Relaxed structures: Fddd Sc2S3(001) on Pnma Sb2S3(101)

3 cells of Sc2S3(001) on 2 of Sb2S3(101), with [100] along [010]; the film is strained by +4.0% and +2.9% in the plane and −1.5% along its normal. The learned potential PET-MAD placed the film on the substrate, for up to three pairs of terminations. DFT then relaxed up to 6 Å on each side of the interface, with the rest of the substrate held and the rest of the film rigid, and the same atoms of each slab alone.

The interface (144 S, 48 Sb and 48 Sc atoms), relaxed in r2SCAN+rVV10:
240
Lattice="-7.6777 0 0 -3.8389 -16.0262 0 0 0 60.48" pbc="T T F"
S -4.8 -1.703 7.367
S -0.961 -1.703 7.367
S -6.715 -4.519 8.686
S -2.876 -4.519 8.686
Sb -6.719 -2.028 8.944
Sb -2.88 -2.028 8.944
S -6.724 -7.976 9.084
S -2.885 -7.976 9.084
Sb -8.644 -9.568 9.437
Sb -4.805 -9.568 9.437
Sb -8.63 -5.301 10.378
Sb -4.791 -5.301 10.378
S -6.72 -11.9 10.455
S -2.882 -11.9 10.455
Sb -8.637 -13.911 10.937
Sb -4.799 -13.911 10.937
S -4.798 -3.051 11.337
S -0.959 -3.051 11.337
S -10.558 -15.579 11.722
S -6.719 -15.579 11.722
S -8.643 -9.233 11.898
S -4.804 -9.233 11.898
S -6.715 -5.805 12.463
S -2.876 -5.805 12.463
Sb -6.728 -10.939 12.717
Sb -2.889 -10.939 12.717
S -8.636 -12.96 13.194
S -4.797 -12.96 13.194
Sb -6.722 -3.489 13.296
Sb -2.883 -3.489 13.296
Sb -10.557 -15.212 14.233
Sb -6.718 -15.212 14.233
S -4.799 -0.853 14.372
S -0.96 -0.853 14.372
Sb -8.637 -6.731 14.692
Sb -4.799 -6.731 14.692
S -8.637 -4.225 15.018
S -4.799 -4.225 15.018
S -8.637 -9.82 15.345
S -4.799 -9.82 15.345
S -6.718 -6.837 16.362
S -2.879 -6.837 16.362
S -10.557 -12.432 16.689
S -6.718 -12.432 16.689
Sb -6.718 -9.926 17.015
Sb -2.879 -9.926 17.015
S -10.557 -15.804 17.335
S -6.718 -15.804 17.335
Sb -4.799 -1.445 17.474
Sb -0.96 -1.445 17.474
Sb -8.637 -13.194 18.398
Sb -4.799 -13.194 18.398
S -6.718 -3.693 18.481
S -2.879 -3.693 18.481
Sb -8.637 -5.723 18.95
Sb -4.799 -5.723 18.95
S -8.637 -10.889 19.283
S -4.799 -10.889 19.283
S -6.718 -7.416 19.746
S -2.879 -7.416 19.746
S -4.799 -1.07 19.973
S -0.96 -1.07 19.973
S -10.557 -13.624 20.436
S -6.718 -13.624 20.436
Sb -6.718 -2.764 20.769
Sb -2.879 -2.764 20.769
S -8.637 -4.793 21.238
S -4.799 -4.793 21.238
Sb -6.718 -11.318 21.321
Sb -2.879 -11.318 21.321
Sb -6.718 -7.041 22.245
Sb -2.879 -7.041 22.245
S -8.637 -8.709 22.384
S -4.799 -8.709 22.384
Sb -8.637 -14.586 22.704
Sb -4.799 -14.586 22.704
S -8.637 -12.08 23.03
S -4.799 -12.08 23.03
S -4.799 -1.65 23.357
S -0.96 -1.65 23.357
S -10.557 -14.692 24.374
S -6.718 -14.692 24.374
S -6.718 -4.261 24.7
S -2.879 -4.261 24.7
Sb -6.718 -1.756 25.026
Sb -2.879 -1.756 25.026
S -6.718 -7.633 25.347
S -2.879 -7.633 25.347
Sb -8.637 -9.3 25.486
Sb -4.799 -9.3 25.486
S -6.73 -11.611 26.45
Sb -8.596 -5.112 26.406
Sb -4.781 -5.117 26.427
S -2.898 -11.612 26.536
Sb -8.619 -13.663 27.101
Sb -4.854 -13.618 27.082
S -4.777 -2.788 27.408
S -0.98 -2.788 27.396
S -10.576 -15.321 27.936
S -8.653 -8.89 27.949
S -4.816 -8.889 27.952
S -6.741 -15.268 28.122
S -2.884 -5.766 28.268
S -6.726 -5.507 28.357
Sb -6.72 -10.603 28.72
Sb -2.885 -10.554 28.766
Sb -6.724 -3.16 28.937
S -8.629 -12.543 29.299
S -4.852 -12.535 29.298
Sb -2.916 -4.086 30.036
Sb -10.584 -14.496 30.328
Sb -6.76 -14.565 30.634
Sb -6.826 -7.803 31.049
Sb -2.995 -7.506 31.088
S -0.877 -0.073 31.148
S -4.956 -0.07 31.169
S -8.569 -9.506 31.37
S -5.079 -9.519 31.351
S -4.624 -5.363 31.356
S -1.301 -5.418 31.41
S -10.644 -13.221 33.258
S -6.855 -12.785 33.251
Sc -6.824 -10.273 33.292
S -2.951 -2.467 33.348
Sc -10.665 -15.818 33.352
Sc -2.983 -4.919 33.441
S -6.841 -2.287 33.391
S -3.027 -7.599 33.54
S -6.794 -7.515 33.524
Sc -4.893 -13.034 34.936
Sc -8.779 -13.028 34.995
Sc -4.907 -2.314 35.013
S -8.83 -15.655 35.072
S -4.816 -15.71 35.068
S -8.636 -10.311 35.064
S -5.027 -10.258 35.074
Sc -1.043 -2.325 35.079
Sc -8.739 -7.64 35.16
S -8.829 -4.984 35.167
S -4.816 -5.019 35.167
Sc -4.919 -7.634 35.292
S -10.753 -13.075 36.774
S -6.738 -12.926 36.776
Sc -10.661 -15.666 36.911
Sc -6.835 -10.392 36.897
S -6.892 -7.75 36.892
S -2.924 -7.567 36.885
S -3.062 -2.381 36.857
S -6.744 -2.208 36.858
Sc -2.986 -4.917 36.956
Sc -4.908 -12.993 38.698
Sc -8.747 -7.651 38.698
Sc -4.908 -2.309 38.698
S -8.841 -15.746 38.771
S -4.818 -15.579 38.771
S -5.002 -10.404 38.771
S -8.657 -10.237 38.771
S -8.841 -5.062 38.771
S -4.818 -4.895 38.771
Sc -6.829 -15.663 40.435
Sc -2.99 -10.321 40.435
Sc -6.829 -4.979 40.435
S -10.77 -12.993 40.515
S -6.723 -12.993 40.516
S -6.931 -7.651 40.515
S -2.884 -7.651 40.516
S -6.723 -2.309 40.516
S -3.092 -2.309 40.515
Sc -10.669 -15.664 40.593
Sc -6.83 -10.322 40.593
Sc -2.991 -4.98 40.593
S -8.661 -15.742 42.259
S -4.999 -15.579 42.26
Sc -4.908 -12.989 42.331
S -4.822 -10.4 42.259
S -8.838 -10.237 42.26
Sc -8.747 -7.647 42.331
S -8.661 -5.058 42.259
S -4.999 -4.895 42.26
Sc -4.908 -2.305 42.331
Sc -6.827 -15.663 44.128
Sc -2.988 -10.321 44.128
Sc -6.827 -4.979 44.128
S -6.741 -13.072 44.202
S -10.756 -12.908 44.199
S -2.902 -7.73 44.202
S -6.917 -7.566 44.199
S -6.741 -2.388 44.202
S -3.078 -2.224 44.199
S -8.641 -15.663 45.944
S -5.012 -15.665 45.945
Sc -8.748 -12.993 45.864
S -8.851 -10.322 45.945
S -4.802 -10.321 45.944
Sc -4.909 -7.651 45.864
S -8.641 -4.979 45.944
S -5.012 -4.98 45.945
Sc -1.07 -2.309 45.864
Sc -4.909 -12.992 46.025
Sc -8.748 -7.65 46.025
Sc -4.909 -2.308 46.025
S -6.922 -13.074 47.689
S -10.577 -12.91 47.688
S -3.083 -7.732 47.689
S -6.738 -7.568 47.688
S -6.922 -2.39 47.689
S -2.899 -2.226 47.688
Sc -6.826 -15.664 47.759
Sc -2.987 -10.322 47.759
Sc -6.826 -4.98 47.759
Sc -8.75 -12.994 49.489
Sc -4.911 -7.652 49.489
Sc -1.072 -2.309 49.489
S -4.992 -15.758 49.627
S -8.668 -15.567 49.627
S -8.831 -10.416 49.627
S -4.829 -10.225 49.627
S -4.992 -5.074 49.627
S -8.668 -4.883 49.627
S -10.618 -13.018 51.328
S -6.883 -12.972 51.327
S -6.779 -7.676 51.328
S -3.044 -7.63 51.327
S -6.883 -2.288 51.327
S -2.94 -2.334 51.328
Sc -10.669 -15.663 51.415
Sc -6.83 -10.321 51.415
Sc -2.992 -4.979 51.415
Sc -6.833 -15.663 51.469
Sc -2.994 -10.321 51.469
Sc -6.833 -4.979 51.469
Sc -8.75 -12.991 52.891
Sc -4.912 -7.649 52.891
Sc -1.073 -2.307 52.891
S -4.89 -15.883 53.142
S -8.775 -15.443 53.142
S -8.728 -10.541 53.142
S -4.936 -10.101 53.142
S -4.889 -5.199 53.142
S -8.775 -4.759 53.142

The strained slab of Fddd Sc2S3(001) alone (72 S and 48 Sc atoms), relaxed in r2SCAN+rVV10:
120
Lattice="-7.6777 0 0 -3.8389 -16.0262 0 0 0 33.6" pbc="T T F"
S -10.651 -13.183 6.894
S -6.862 -12.755 6.895
S -6.812 -7.841 6.894
S -3.023 -7.413 6.895
S -2.974 -2.499 6.894
S -6.862 -2.071 6.895
Sc -10.676 -15.64 7.134
Sc -6.837 -10.298 7.134
Sc -2.999 -4.956 7.134
Sc -8.755 -12.968 8.621
Sc -4.917 -12.969 8.563
Sc -8.756 -7.625 8.563
Sc -4.917 -7.627 8.621
Sc -4.917 -2.284 8.563
Sc -1.078 -2.284 8.621
S -4.859 -15.663 8.706
S -8.815 -15.619 8.706
S -8.698 -10.321 8.706
S -4.977 -10.277 8.706
S -4.859 -4.979 8.706
S -8.815 -4.935 8.706
S -10.759 -13.06 10.408
S -6.754 -12.878 10.408
S -6.92 -7.718 10.408
S -2.915 -7.535 10.408
S -3.081 -2.376 10.408
S -6.754 -2.193 10.407
Sc -10.676 -15.64 10.551
Sc -6.837 -10.298 10.551
Sc -2.998 -4.956 10.551
S -8.849 -15.723 12.343
S -4.826 -15.555 12.343
Sc -4.917 -12.969 12.27
S -5.011 -10.381 12.343
S -8.665 -10.213 12.343
Sc -8.756 -7.627 12.27
S -8.849 -5.039 12.343
S -4.826 -4.871 12.343
Sc -4.917 -2.285 12.27
Sc -6.837 -15.639 14.007
Sc -2.998 -10.297 14.007
Sc -6.837 -4.955 14.007
S -10.778 -12.969 14.086
S -6.731 -12.97 14.087
S -6.94 -7.627 14.086
S -2.893 -7.628 14.087
S -6.731 -2.285 14.087
S -3.101 -2.285 14.086
Sc -10.677 -15.64 14.165
Sc -6.838 -10.298 14.165
Sc -2.999 -4.956 14.165
S -8.67 -15.719 15.83
S -5.008 -15.556 15.832
S -4.831 -10.377 15.83
S -8.847 -10.214 15.832
S -8.67 -5.034 15.83
S -5.008 -4.872 15.832
Sc -4.916 -12.966 15.902
Sc -8.755 -7.624 15.902
Sc -4.916 -2.282 15.902
Sc -6.836 -15.639 17.699
Sc -2.997 -10.297 17.699
Sc -6.836 -4.955 17.699
S -6.75 -13.048 17.773
S -3.087 -12.885 17.771
S -2.911 -7.706 17.773
S -6.925 -7.543 17.771
S -6.75 -2.364 17.773
S -3.087 -2.201 17.771
Sc -8.756 -12.97 19.435
Sc -4.918 -7.628 19.435
Sc -1.079 -2.286 19.435
S -8.65 -15.639 19.515
S -5.02 -15.641 19.517
S -8.859 -10.299 19.517
S -4.811 -10.297 19.515
S -8.65 -4.955 19.515
S -5.02 -4.957 19.517
Sc -4.918 -12.968 19.597
Sc -8.757 -7.626 19.597
Sc -4.918 -2.284 19.597
Sc -6.835 -15.64 21.331
S -6.93 -13.051 21.261
S -10.586 -12.886 21.259
Sc -2.996 -10.298 21.331
S -3.092 -7.709 21.261
S -6.747 -7.544 21.259
Sc -6.835 -4.956 21.331
S -6.93 -2.367 21.261
S -2.908 -2.202 21.259
Sc -8.758 -12.97 23.061
Sc -4.919 -7.628 23.061
Sc -1.08 -2.286 23.061
S -5.001 -15.734 23.199
S -8.676 -15.543 23.199
S -8.84 -10.392 23.199
S -4.837 -10.201 23.199
S -5.001 -5.05 23.199
S -8.676 -4.859 23.199
S -10.626 -12.995 24.899
S -6.892 -12.948 24.899
S -6.788 -7.653 24.899
S -3.053 -7.606 24.899
S -6.892 -2.264 24.899
S -2.949 -2.311 24.899
Sc -10.678 -15.639 24.986
Sc -6.841 -15.64 25.041
Sc -6.839 -10.297 24.986
Sc -3.002 -10.298 25.041
Sc -6.841 -4.956 25.041
Sc -3 -4.955 24.986
Sc -8.759 -12.968 26.462
Sc -4.92 -7.625 26.462
Sc -1.081 -2.284 26.462
S -4.898 -15.859 26.713
S -8.783 -15.42 26.714
S -8.737 -10.517 26.713
S -4.944 -10.078 26.714
S -4.898 -5.175 26.713
S -8.783 -4.736 26.714
